Relaxed crystal structures

Ag8In3 (P21/m), relaxed in r2SCAN:
{"group": "P2_1/m", "cell": {"a": 5.165, "b": 4.805, "c": 16.603, "beta": 98.88}, "sites": [["In", "2e", 0.3779, 0.25, 0.5899], ["Ag", "2e", 0.9257, 0.25, 0.681], ["Ag", "2e", 0.4673, 0.25, 0.7699], ["Ag", "2e", 0.0242, 0.25, 0.8616], ["In", "2e", 0.5696, 0.25, 0.9492], ["Ag", "2e", 0.1013, 0.25, 0.045], ["Ag", "2e", 0.6524, 0.25, 0.1382], ["In", "2e", 0.194, 0.25, 0.2284], ["Ag", "2e", 0.7446, 0.25, 0.3194], ["Ag", "2e", 0.2852, 0.25, 0.4094], ["Ag", "2e", 0.8369, 0.25, 0.4995]]}

Pd7Au (Fm-3m), relaxed in r2SCAN:
{"group": "Fm-3m", "cell": {"a": 7.879}, "sites": [["Pd", "4a", 0, 0, 0], ["Pd", "24d", 0, 0.25, 0.25], ["Au", "4b", 0.5, 0.5, 0.5]]}
